Relaxed crystal structures

LiBC4N4 (P-43m), relaxed in PBEsol:
{"group": "P-43m", "cell": {"a": 5.499}, "sites": [["Li", "1a", 0, 0, 0], ["B", "1b", 0.5, 0.5, 0.5], ["C", "4e", 0.3339, 0.3339, 0.3339], ["N", "4e", 0.2124, 0.2124, 0.2124]]}

MgCN2 (I-42d), relaxed in r2SCAN:
{"group": "I-42d", "cell": {"a": 8.893, "c": 5.568}, "sites": [["Mg", "8d", 0.0504, 0.25, 0.125], ["C", "8d", 0.5663, 0.25, 0.125], ["N", "16e", 0.0688, 0.694, 0.4246]]}
